Relaxed surfaces of SmNiSi2 (Cmcm)

Miller indices refer to the conventional cell with roughly a = 4.1 Å, b = 16.3 Å, c = 4.0 Å. A slab's termination, or an adsorbate's site, needn't be the most stable one. Unless it was free, the lattice is the bulk crystal's, which may come from another functional.

A (131) slab (10 Ni, 20 Si and 10 Sm atoms), relaxed in r2SCAN:
40
Lattice="5.7221 0 0 1.3549 9.2295 0 0 0 27.0637" pbc="T T F"
Ni 5.04 4.113 8.12
Si 6.479 8.075 8.17
Sm 2.138 5.354 8.356
Si 0.952 2.567 8.523
Si 3.436 2.574 8.527
Sm 3.549 9.045 8.621
Si 5.005 6.31 8.679
Ni 5.054 0.963 9.034
Ni 2.201 3.005 10.436
Si 3.619 6.842 10.66
Sm 5.065 4.063 10.832
Si 0.741 1.312 10.904
Si 3.707 1.327 10.911
Sm 6.457 7.798 11.206
Si 2.21 5.03 11.373
Ni 3.614 8.911 11.643
Ni 5.121 1.575 12.762
Si 6.522 5.535 13.24
Sm 2.261 2.683 13.353
Si 2.281 9.187 13.528
Si 4.998 9.192 13.536
Sm 3.663 6.466 13.711
Si 5.124 3.614 13.824
Ni 6.525 7.574 14.301
Ni 2.309 0.238 15.421
Si 3.714 4.12 15.691
Sm 5.189 1.351 15.857
Sm 0.859 5.086 16.232
Si 2.217 7.822 16.152
Si 5.183 7.837 16.16
Si 2.305 2.308 16.403
Ni 3.722 6.144 16.628
Ni 6.592 8.186 18.03
Sm 2.375 0.105 18.443
Si 0.919 2.84 18.385
Si 2.488 6.575 18.537
Si 4.972 6.582 18.541
Sm 3.786 3.795 18.708
Si 5.167 1.075 18.893
Ni 0.884 5.037 18.944

A (110) slab (6 Ni, 12 Si and 6 Sm atoms), relaxed in r2SCAN:
24
Lattice="4.0104 0 0 0 8.4224 0 0 0 26.4951" pbc="T T F"
Sm 1.003 6.568 7.896
Si 3.008 4.422 8.277
Ni 1.003 3.403 8.637
Si 1.003 1.133 8.887
Si 3.008 8.291 9.411
Ni 3.008 6.089 10.013
Si 1.003 4.943 10.32
Sm 3.008 2.66 10.818
Sm 1.003 7.733 11.689
Si 3.008 5.458 12.258
Ni 1.003 4.334 12.538
Si 1.003 2.127 13.071
Si 3.008 0.84 13.424
Ni 3.008 7.056 13.957
Si 1.003 5.932 14.237
Sm 3.008 3.657 14.806
Sm 1.003 0.307 15.677
Si 3.008 6.446 16.175
Ni 1.003 5.3 16.482
Si 1.003 3.098 17.085
Si 3.008 1.834 17.608
Ni 3.008 7.987 17.858
Si 1.003 6.967 18.218
Sm 3.008 4.821 18.599

A (150) slab (8 Ni, 16 Si and 8 Sm atoms), relaxed in r2SCAN:
32
Lattice="4.0104 0 0 0 13.0727 0 0 0 24.3929" pbc="T T F"
Si 1.003 5.177 7.836
Si 3.008 10.513 7.897
Ni 3.008 12.799 8.239
Sm 3.008 7.444 8.314
Sm 1.003 2.042 8.54
Ni 1.003 9.761 8.654
Si 3.008 4.374 8.884
Si 1.003 12.049 8.861
Si 3.008 0.644 10.306
Si 1.003 8.356 10.385
Ni 3.008 2.95 10.682
Sm 3.008 10.635 10.915
Sm 1.003 5.263 11.023
Ni 1.003 12.973 11.129
Si 3.008 7.518 11.434
Si 1.003 2.202 11.55
Si 3.008 3.842 12.843
Si 1.003 11.599 12.959
Ni 3.008 6.143 13.264
Sm 3.008 0.78 13.369
Sm 1.003 8.481 13.477
Ni 1.003 3.093 13.711
Si 3.008 10.76 14.008
Si 1.003 5.4 14.087
Si 1.003 1.669 15.509
Si 3.008 7.068 15.531
Ni 3.008 9.355 15.738
Sm 3.008 4.001 15.853
Sm 1.003 11.672 16.078
Ni 1.003 6.317 16.153
Si 1.003 8.603 16.496
Si 3.008 0.866 16.557

A (001) slab (6 Ni, 12 Si and 6 Sm atoms), relaxed in r2SCAN:
24
Lattice="4.0817 0 0 2.0408 8.1714 0 0 0 25.4859" pbc="T T F"
Si 2.041 0.593 7.734
Si 4.082 4.078 7.681
Sm 2.041 6.39 7.722
Ni 2.041 2.937 7.764
Sm 4.082 1.729 9.689
Si 2.041 4.092 9.698
Ni 4.082 5.229 9.733
Si 4.082 7.508 9.721
Si 2.041 0.659 11.744
Ni 2.041 2.942 11.703
Sm 2.041 6.403 11.745
Si 4.082 4.093 11.753
Sm 4.082 1.768 13.741
Si 2.041 4.078 13.732
Si 4.082 7.512 13.742
Ni 4.082 5.229 13.783
Si 2.041 0.664 15.765
Ni 2.041 2.943 15.753
Si 4.082 4.08 15.788
Sm 2.041 6.442 15.797
Ni 4.082 5.235 17.722
Sm 4.082 1.781 17.764
Si 2.041 4.094 17.805
Si 4.082 7.579 17.752

A (192) slab (16 Ni, 32 Si and 16 Sm atoms), relaxed in r2SCAN:
64
Lattice="9.0952 0 0 1.7048 11.5049 0 0 0 25.0441" pbc="T T F"
Si 1.813 3.403 7.949
Si 8.464 8.452 7.955
Sm 5.807 7.055 8.085
Sm 1.249 0.477 8.228
Ni 3.804 2.418 8.207
Si 9.389 10.558 8.243
Si 5.252 4.129 8.277
Ni 3.246 5.088 8.329
Si 7.505 4.703 9.007
Si 4.762 9.737 9.084
Ni 9.197 3.209 9.264
Sm 2.11 8.211 9.306
Si 3.983 0.427 9.386
Sm 6.706 1.719 9.373
Ni 8.496 6.74 9.414
Si 1.22 5.277 9.516
Si 3.916 5.983 10.299
Ni 5.715 4.572 10.542
Si 10.225 10.868 10.476
Sm 7.502 9.541 10.564
Ni 4.826 8.06 10.724
Si 0.282 1.594 10.79
Sm 3.034 3.022 10.752
Si 6.671 6.603 10.915
Si 9.322 7.211 11.527
Si 4.87 0.68 11.683
Ni 2.068 5.792 11.7
Sm 3.854 10.796 11.82
Sm 8.491 4.305 11.918
Si 5.77 2.897 12.038
Ni 10.243 9.242 12.061
Si 3.014 7.854 12.196
Si 5.637 8.513 12.848
Si 1.176 1.965 13.006
Ni 7.504 7.125 12.983
Sm 7.551 0.558 13.126
Sm 4.797 5.571 13.224
Ni 6.583 10.576 13.345
Si 2.076 4.182 13.361
Si 8.424 9.156 13.517
Si 1.981 9.765 14.129
Sm 3.912 1.84 14.292
Si 6.665 3.268 14.254
Ni 3.825 8.307 14.321
Ni 1.231 0.291 14.502
Sm 1.149 6.826 14.48
Si 7.521 5.499 14.568
Si 4.735 10.384 14.745
Si 7.431 11.09 15.529
Ni 9.25 9.627 15.63
Sm 9.335 3.143 15.671
Si 2.963 4.436 15.658
Sm 6.541 8.156 15.738
Ni 6.844 1.653 15.781
Si 8.537 0.159 16.038
Si 3.89 6.63 15.96
Ni 5.405 11.279 16.715
Si 1.695 0.733 16.767
Ni 3.143 2.445 16.837
Sm 5.698 4.386 16.816
Si 8.357 5.809 16.802
Sm 2.844 9.312 16.959
Si 5.133 1.459 17.096
Si 9.282 7.915 17.089

A (241) slab (14 Ni, 28 Si and 14 Sm atoms), relaxed in r2SCAN:
56
Lattice="8.9995 0 0 2.6486 8.9445 0 0 0 26.9954" pbc="T T F"
Sm 4.575 0.764 8.129
Ni 8.002 4.516 8.121
Si 6.24 3.151 8.293
Si 9.859 8.187 8.406
Si 8.05 6.733 8.575
Si 9.089 2.752 9.024
Sm 1.733 5.342 9.083
Ni 7.296 1.334 9.24
Ni 4.437 3.781 9.471
Si 2.608 2.441 9.67
Sm 3.544 8.852 9.666
Si 6.302 7.529 9.977
Si 4.461 5.948 10.144
Si 5.537 2.067 10.591
Sm 7.227 4.63 10.743
Ni 3.66 0.684 10.879
Ni 0.952 3.119 11.15
Sm 9.002 8.131 11.338
Si 8.146 1.718 11.37
Si 2.752 6.782 11.676
Si 9.967 5.21 12.003
Si 1.925 1.336 12.268
Sm 3.674 3.847 12.349
Ni 2.753 8.892 12.569
Ni 6.388 2.336 12.719
Sm 5.451 7.391 12.941
Si 4.542 0.967 13.044
Si 8.173 6.054 13.361
Si 6.38 4.437 13.635
Si 7.362 0.58 13.952
Sm 9.102 3.1 14.055
Ni 8.165 8.156 14.277
Ni 2.801 1.6 14.426
Sm 10.879 6.644 14.646
Si 0.98 0.211 14.728
Si 4.586 5.282 14.992
Si 2.802 3.71 15.319
Si 6.407 8.773 15.626
Sm 5.552 2.36 15.658
Ni 4.602 7.373 15.846
Ni 8.245 0.863 16.117
Sm 7.326 5.862 16.252
Si 9.017 8.425 16.404
Si 10.092 4.544 16.852
Si 8.251 2.962 17.018
Sm 2.009 1.64 17.33
Si 2.945 8.051 17.325
Ni 10.116 6.71 17.524
Ni 4.608 0.214 17.756
Sm 3.821 5.149 17.913
Si 5.464 7.74 17.971
Si 6.503 3.759 18.421
Si 4.694 2.305 18.59
Si 8.314 7.341 18.703
Sm 7.329 0.783 18.866
Ni 6.551 5.976 18.874

A (061) slab (10 Ni, 20 Si and 10 Sm atoms), relaxed in r2SCAN:
40
Lattice="4.0817 0 0 2.0408 14.5437 0 0 0 25.5961" pbc="T T F"
Si 4.082 6.093 7.86
Ni 4.082 3.806 8
Sm 2.041 1.426 8.124
Si 2.041 11.319 8.328
Si 2.041 13.687 8.282
Sm 4.082 9.075 8.565
Si 2.041 4.478 8.686
Ni 2.041 6.779 8.681
Si 4.082 2.735 9.973
Ni 4.082 0.439 10.192
Sm 4.082 12.67 10.293
Si 2.041 8.025 10.545
Si 2.041 10.42 10.55
Ni 2.041 3.422 10.848
Sm 4.082 5.728 10.853
Si 2.041 1.122 11.096
Si 2.041 13.955 12.234
Ni 2.041 11.672 12.452
Sm 4.082 9.325 12.577
Si 2.041 4.646 12.786
Si 2.041 7.084 12.81
Sm 4.082 2.404 13.019
Ni 2.041 0.057 13.144
Si 4.082 12.318 13.362
Si 2.041 10.608 14.5
Sm 4.082 6.001 14.743
Ni 2.041 8.307 14.748
Si 2.041 1.309 15.046
Si 2.041 3.705 15.051
Sm 2.041 13.603 15.304
Ni 4.082 11.291 15.404
Si 4.082 8.994 15.623
Ni 2.041 4.95 16.915
Si 2.041 7.252 16.91
Sm 4.082 2.654 17.031
Si 2.041 0.41 17.268
Si 4.082 12.586 17.314
Sm 2.041 10.303 17.472
Ni 4.082 7.923 17.596
Si 4.082 5.637 17.737

A (111) slab (16 Ni, 32 Si and 16 Sm atoms), relaxed in r2SCAN:
64
Lattice="8.4224 0 0 1.9781 11.272 0 0 0 26.7319" pbc="T T F"
Si 3.893 1.252 7.996
Si 5.447 10.036 7.998
Si 1.123 6.243 8.567
Si 8.448 0.619 8.65
Sm 2.735 8.901 8.741
Sm 1.734 3.252 8.75
Ni 2.148 0.278 9.043
Ni 3.259 5.886 9.134
Ni 5.049 2.619 9.375
Ni 6.098 8.367 9.366
Sm 6.701 5.333 9.513
Si 7.276 2.362 9.628
Si 8.301 7.905 9.645
Sm 7.778 10.933 9.602
Si 3.967 4.253 10.517
Si 4.499 7.164 10.494
Si 3.441 1.445 10.562
Si 4.931 9.974 10.552
Si 8.563 3.494 11.34
Si 9.564 9.112 11.36
Sm 0.677 0.506 11.617
Sm 1.713 6.13 11.586
Ni 3.351 8.737 11.738
Ni 2.343 3.085 11.752
Ni 5.058 5.539 12.12
Ni 6.057 11.166 12.158
Sm 6.735 8.156 12.34
Sm 5.736 2.506 12.355
Si 7.273 5.151 12.481
Si 8.279 10.768 12.563
Si 3.477 4.321 13.339
Si 2.967 1.528 13.392
Si 3.979 7.175 13.352
Si 4.444 9.947 13.38
Si 8.566 6.353 14.169
Si 7.594 0.699 14.251
Sm 0.708 3.344 14.377
Sm 1.687 8.965 14.392
Ni 1.386 0.311 14.611
Ni 2.366 5.955 14.574
Ni 4.101 2.765 14.98
Ni 5.071 8.385 14.994
Sm 5.767 5.343 15.115
Sm 6.71 10.992 15.146
Si 6.303 2.355 15.392
Si 7.28 8.01 15.372
Si 2.478 1.596 16.215
Si 3.003 4.405 16.17
Si 3.491 7.147 16.18
Si 3.923 9.958 16.238
Si 7.591 3.487 17.104
Sm 9.066 6.188 17.13
Si 8.544 9.216 17.087
Sm 8.166 0.517 17.219
Ni 1.396 3.23 17.357
Ni 2.324 8.755 17.366
Ni 5.164 11.235 17.597
Ni 4.297 5.572 17.689
Sm 4.71 2.598 17.981
Sm 5.687 8.22 17.991
Si 6.419 5.231 18.082
Si 7.299 10.879 18.165
Si 2.551 4.597 18.736
Si 2.975 7.085 18.734

A (132) slab (12 Ni, 24 Si and 12 Sm atoms), relaxed in r2SCAN:
48
Lattice="9.0952 0 0 3.6 8.6058 0 0 0 25.2991" pbc="T T F"
Si 4.811 1.132 7.786
Sm 3.042 3.602 7.92
Si 10.395 6.141 8.055
Ni 8.66 7.59 8.453
Ni 5.535 5.149 8.691
Si 3.668 6.427 8.795
Si 5.808 2.909 8.942
Sm 7.604 0.36 8.95
Si 1.273 1.645 9.39
Sm 8.526 4.232 9.493
Si 6.844 6.757 9.595
Ni 4.857 8.001 10.017
Ni 11.148 5.541 10.191
Si 9.375 6.957 10.498
Sm 3.961 0.886 10.661
Si 2.095 3.397 10.784
Si 6.684 2.209 11.132
Sm 4.841 4.758 11.249
Si 3.065 7.236 11.354
Ni 6.705 0.003 11.813
Ni 7.586 6.225 11.764
Si 5.706 7.533 12.145
Sm 9.405 1.427 12.295
Si 7.594 4.044 12.395
Si 3.016 2.731 12.905
Sm 10.3 5.348 13.004
Si 8.504 7.847 13.154
Ni 3.024 0.55 13.535
Ni 3.905 6.772 13.486
Si 11.145 8.144 13.945
Sm 5.769 2.017 14.05
Si 3.926 4.566 14.167
Si 8.515 3.377 14.515
Sm 6.649 5.889 14.638
Si 4.835 8.424 14.801
Ni 8.557 1.234 15.108
Ni 9.352 7.38 15.282
Si 3.765 0.018 15.704
Sm 2.084 2.543 15.806
Si 9.336 5.13 15.909
Sm 3.006 6.414 16.349
Si 4.801 3.866 16.357
Si 6.942 0.348 16.504
Ni 5.075 1.626 16.608
Ni 5.55 7.791 16.846
Si 9.309 0.633 17.245
Sm 7.568 3.173 17.379
Si 5.799 5.642 17.513

A (281) slab (16 Ni, 32 Si and 16 Sm atoms), relaxed in r2SCAN:
64
Lattice="8.9995 0 0 0.7974 10.9409 0 0 0 25.6511" pbc="T T F"
Si 6.023 2.173 7.945
Sm 5.303 5.134 8.02
Si 2.702 6.521 8.033
Ni 7.983 3.203 8.114
Si 4.463 8.02 8.245
Sm 1.817 9.52 8.318
Ni 7.442 0.492 8.407
Si 0.417 1.491 8.398
Si 2.702 0.945 9.1
Si 8.048 5.303 9.104
Ni 4.346 2.452 9.284
Sm 1.812 3.944 9.331
Si 0.867 6.902 9.466
Sm 7.132 8.393 9.531
Si 5.454 0.386 9.622
Ni 4.457 9.852 9.611
Si 8.961 10.678 10.441
Ni 0.957 1.13 10.658
Sm 7.247 2.728 10.728
Si 4.514 4.14 10.711
Si 6.337 5.715 10.85
Sm 3.583 7.125 10.994
Ni 0.896 8.609 11.001
Si 2.717 10.054 11.165
Si 5.344 9.483 11.751
Ni 7.158 10.891 11.831
Sm 3.686 1.487 12.011
Si 0.958 2.897 12.045
Sm 9.014 5.894 12.249
Si 2.732 4.522 12.277
Ni 6.325 7.446 12.374
Si 8.148 8.861 12.477
Si 1.777 8.238 13.174
Ni 3.6 9.653 13.277
Sm 0.114 0.265 13.402
Si 6.396 1.637 13.374
Si 8.17 3.262 13.606
Sm 5.442 4.672 13.64
Ni 2.767 6.208 13.82
Si 4.581 7.617 13.9
Si 7.208 7.045 14.486
Ni 9.029 8.49 14.65
Sm 6.342 9.974 14.657
Si 2.791 0.443 14.801
Si 4.614 2.018 14.94
Sm 1.881 3.43 14.924
Ni 8.171 5.029 14.993
Si 0.964 6.421 15.21
Si 3.674 5.772 16.029
Ni 5.468 7.247 16.04
Sm 2.793 8.706 16.121
Si 9.058 10.197 16.185
Sm 7.316 2.214 16.32
Ni 4.782 3.706 16.367
Si 1.079 0.855 16.547
Si 6.426 5.213 16.551
Ni 1.685 5.666 17.244
Si 8.71 4.667 17.253
Sm 8.108 7.579 17.333
Si 5.462 9.08 17.406
Ni 1.145 2.956 17.537
Sm 3.825 1.024 17.631
Si 7.224 10.578 17.618
Si 3.104 3.985 17.706

A (1 11 1) slab (16 Ni, 32 Si and 16 Sm atoms), relaxed in r2SCAN:
64
Lattice="5.7221 0 0 1.1532 17.7289 0 0 0 25.3935" pbc="T T F"
Ni 3.647 3.542 7.834
Si 3.523 12.947 7.838
Si 5.335 4.946 8.111
Si 1.954 4.959 8.114
Sm 3.66 0.224 8.181
Sm 3.536 10.03 8.281
Si 4.765 14.853 8.309
Ni 3.642 6.384 8.543
Si 6.372 10.426 9.062
Ni 0.799 0.735 9.229
Si 2.162 2.566 9.243
Si 5.127 2.566 9.259
Sm 1.96 15.332 9.319
Sm 0.743 7.374 9.551
Si 2.099 12.317 9.634
Ni 0.785 4.227 9.959
Si 3.599 7.835 10.301
Ni 4.846 15.835 10.394
Sm 4.921 12.793 10.607
Si 3.433 17.615 10.766
Si 6.231 17.618 10.781
Sm 3.623 4.816 10.85
Si 5.005 9.735 10.929
Ni 3.648 1.735 10.99
Ni 2.054 13.349 11.682
Si 0.765 5.35 11.824
Sm 2.13 10.247 11.88
Si 3.446 15.133 12.06
Si 6.322 15.147 12.054
Sm 0.785 2.293 12.159
Si 2.176 7.233 12.31
Ni 2.007 16.939 12.42
Ni 4.969 10.777 12.974
Si 3.647 2.755 13.083
Sm 5.038 7.695 13.235
Si 3.53 12.584 13.334
Si 6.376 12.57 13.339
Sm 4.847 17.469 13.513
Si 5.058 4.637 13.569
Ni 4.922 14.367 13.712
Ni 2.175 8.253 14.403
Si 0.818 0.253 14.464
Sm 2.2 5.171 14.543
Si 0.745 10.098 14.612
Si 3.544 10.102 14.627
Sm 2.055 14.924 14.786
Ni 2.13 11.881 14.999
Si 2.224 2.153 15.092
Ni 5.038 5.761 15.435
Sm 5.08 2.613 15.842
Si 4.877 15.4 15.76
Si 0.696 7.422 16.134
Sm 5.016 12.384 16.074
Si 3.661 7.422 16.15
Ni 5.024 9.253 16.165
Si 6.326 17.29 16.332
Ni 2.181 3.604 16.85
Si 2.212 12.863 17.085
Sm 3.44 17.687 17.113
Sm 2.162 9.764 17.213
Si 0.488 5.042 17.282
Si 3.869 5.028 17.279
Ni 2.176 6.446 17.559
Si 3.453 14.77 17.556

A (132) slab (12 Ni, 24 Si and 12 Sm atoms), relaxed in r2SCAN:
48
Lattice="9.0952 0 0 3.6 8.6058 0 0 0 25.8528" pbc="T T F"
Ni 3.86 4.062 8.166
Si 4.102 1.769 8.44
Si 11.052 5.241 8.405
Sm 9.434 7.776 8.446
Si 8.476 0.523 8.892
Sm 6.758 3.021 8.994
Si 5.048 5.623 9.199
Ni 3.179 6.925 9.427
Ni 9.311 4.517 9.563
Si 7.492 5.866 9.852
Si 9.425 2.303 10.103
Sm 5.815 8.411 10.056
Si 4.941 1.082 10.557
Sm 3.089 3.586 10.698
Si 10.457 6.15 10.754
Ni 8.545 7.468 11.199
Ni 5.807 5.039 11.26
Si 3.957 6.409 11.564
Sm 7.645 0.292 11.802
Si 5.816 2.877 11.881
Si 1.275 1.612 12.254
Sm 8.532 4.209 12.373
Si 6.76 6.708 12.506
Ni 11.244 5.661 12.876
Ni 4.861 8.026 12.977
Si 9.344 6.979 13.346
Sm 3.973 0.872 13.48
Si 2.135 3.469 13.599
Si 6.689 2.204 13.972
Sm 4.86 4.789 14.051
Si 3.053 7.278 14.289
Ni 6.698 0.042 14.593
Ni 7.56 6.219 14.654
Si 5.648 7.537 15.099
Sm 9.416 1.495 15.155
Si 7.564 3.999 15.296
Si 3.08 2.778 15.749
Sm 10.29 5.275 15.796
Si 8.613 7.821 16.001
Ni 3.194 0.564 16.289
Ni 3.831 6.762 16.426
Si 11.057 8.064 16.654
Sm 5.747 2.06 16.859
Si 4.029 4.558 16.961
Si 8.403 3.312 17.413
Sm 6.671 5.911 17.406
Si 5.053 8.446 17.448
Ni 8.645 1.019 17.687
